Relaxed crystal structures

Lu3Ir3Ga8 (Immm), relaxed in r2SCAN:
{"group": "Immm", "cell": {"a": 4.123, "b": 9.688, "c": 12.215}, "sites": [["Lu", "2a", 0, 0, 0], ["Lu", "4i", 0, 0, 0.3328], ["Ir", "2d", 0.5, 0, 0.5], ["Ir", "4h", 0, 0.2236, 0.5], ["Ga", "8l", 0, 0.2848, 0.1241], ["Ga", "8l", 0, 0.3715, 0.3287]]}

U3Pt3Ga8 (Immm), relaxed in r2SCAN:
{"group": "Immm", "cell": {"a": 4.244, "b": 9.927, "c": 12.357}, "sites": [["U", "2a", 0, 0, 0], ["U", "4i", 0, 0, 0.3209], ["Pt", "2d", 0.5, 0, 0.5], ["Pt", "4h", 0, 0.2124, 0.5], ["Ga", "8l", 0, 0.2786, 0.1312], ["Ga", "8l", 0, 0.372, 0.3347]]}

U3Pt3Ga8 (Immm), relaxed in PBEsol:
{"group": "Immm", "cell": {"a": 4.218, "b": 9.729, "c": 12.029}, "sites": [["U", "2a", 0, 0, 0], ["U", "4i", 0, 0, 0.3136], ["Pt", "2d", 0.5, 0, 0.5], ["Pt", "4h", 0, 0.2021, 0.5], ["Ga", "8l", 0, 0.2776, 0.1333], ["Ga", "8l", 0, 0.3727, 0.3376]]}

U3Pt3Ga8 (C2/m), relaxed in r2SCAN:
{"group": "I2/m", "cell": {"a": 8.753, "b": 4.469, "c": 13.231, "beta": 90.18}, "sites": [["U", "2a", 0, 0, 0], ["U", "4i", -0.0067, 0, 0.2804], ["Pt", "2d", 0.5, 0, 0], ["Pt", "4i", 0.3539, 0, 0.3516], ["Ga", "4i", 0.6401, 0, 0.3487], ["Ga", "4i", 0.1662, 0, 0.4963], ["Ga", "4i", 0.292, 0, 0.1515], ["Ga", "4i", 0.7088, 0, 0.1384]]}

Y3Pt3Ga8 (C2/m), relaxed in r2SCAN:
{"group": "I2/m", "cell": {"a": 9.286, "b": 4.296, "c": 12.665, "beta": 90.78}, "sites": [["Y", "2a", 0, 0, 0], ["Y", "4i", 0.0008, 0, 0.2928], ["Pt", "2d", 0.5, 0, 0], ["Pt", "4i", 0.36, 0, 0.3536], ["Ga", "4i", 0.6305, 0, 0.3432], ["Ga", "4i", 0.1762, 0, 0.4994], ["Ga", "4i", 0.2825, 0, 0.1513], ["Ga", "4i", 0.7123, 0, 0.1414]]}

U3Pd3Ga8 (C2/m), relaxed in r2SCAN:
{"group": "I2/m", "cell": {"a": 8.737, "b": 4.484, "c": 13.253, "beta": 90.46}, "sites": [["U", "2a", 0, 0, 0], ["U", "4i", -0.0077, 0, 0.2812], ["Pd", "2d", 0.5, 0, 0], ["Pd", "4i", 0.3505, 0, 0.3499], ["Ga", "4i", 0.6373, 0, 0.3507], ["Ga", "4i", 0.1649, 0, 0.4957], ["Ga", "4i", 0.2926, 0, 0.1494], ["Ga", "4i", 0.7085, 0, 0.139]]}

Np3Ir3Ga8 (C2/m), relaxed in r2SCAN:
{"group": "I2/m", "cell": {"a": 8.67, "b": 4.444, "c": 13.247, "beta": 91.12}, "sites": [["Np", "2a", 0, 0, 0], ["Np", "4i", -0.0128, 0, 0.2836], ["Ir", "2d", 0.5, 0, 0], ["Ir", "4i", 0.3391, 0, 0.331], ["Ga", "4i", 0.626, 0, 0.3511], ["Ga", "4i", 0.1694, 0, 0.4912], ["Ga", "4i", 0.2967, 0, 0.1402], ["Ga", "4i", 0.7106, 0, 0.1354]]}

U3Pt3Ga8 (Imm2), relaxed in r2SCAN:
{"group": "Imm2", "cell": {"a": 4.43, "b": 13.216, "c": 8.856}, "sites": [["U", "2a", 0, 0, 0], ["U", "4d", 0, 0.2789, 0.0206], ["Pt", "2a", 0, 0, 0.5128], ["Pt", "4d", 0, 0.3422, 0.3661], ["Ga", "4d", 0, 0.3594, 0.6495], ["Ga", "2b", 0, 0.5, 0.1995], ["Ga", "2b", 0, 0.5, 0.8618], ["Ga", "4d", 0, 0.1442, 0.305], ["Ga", "4d", 0, 0.1451, 0.721]]}

U3Rh3Ga8 (Imm2), relaxed in r2SCAN:
{"group": "Imm2", "cell": {"a": 4.339, "b": 12.651, "c": 9.161}, "sites": [["U", "2a", 0, 0, 0], ["U", "4d", 0, 0.2731, 0.052], ["Rh", "2a", 0, 0, 0.5533], ["Rh", "4d", 0, 0.3418, 0.4029], ["Ga", "4d", 0, 0.3717, 0.678], ["Ga", "2b", 0, 0.5, 0.2255], ["Ga", "2b", 0, 0.5, 0.9125], ["Ga", "4d", 0, 0.1367, 0.3388], ["Ga", "4d", 0, 0.1511, 0.7468]]}

Np3Ir3Ga8 (Imm2), relaxed in r2SCAN:
{"group": "Imm2", "cell": {"a": 4.403, "b": 12.578, "c": 9.095}, "sites": [["Np", "2a", 0, 0, 0], ["Np", "4d", 0, 0.2773, -0.0166], ["Ir", "2a", 0, 0, 0.4681], ["Ir", "4d", 0, 0.3649, 0.3457], ["Ga", "4d", 0, 0.3499, 0.622], ["Ga", "2b", 0, 0.5, 0.1385], ["Ga", "2b", 0, 0.5, 0.8253], ["Ga", "4d", 0, 0.1576, 0.2766], ["Ga", "4d", 0, 0.1332, 0.6938]]}

Np3Rh3Ga8 (Imm2), relaxed in r2SCAN:
{"group": "Imm2", "cell": {"a": 4.397, "b": 12.636, "c": 9.067}, "sites": [["Np", "2a", 0, 0, 0], ["Np", "4d", 0, 0.2782, -0.0175], ["Rh", "2a", 0, 0, 0.4653], ["Rh", "4d", 0, 0.3651, 0.3436], ["Ga", "4d", 0, 0.3487, 0.6206], ["Ga", "2b", 0, 0.5, 0.1387], ["Ga", "2b", 0, 0.5, 0.8247], ["Ga", "4d", 0, 0.1572, 0.2758], ["Ga", "4d", 0, 0.1335, 0.6927]]}
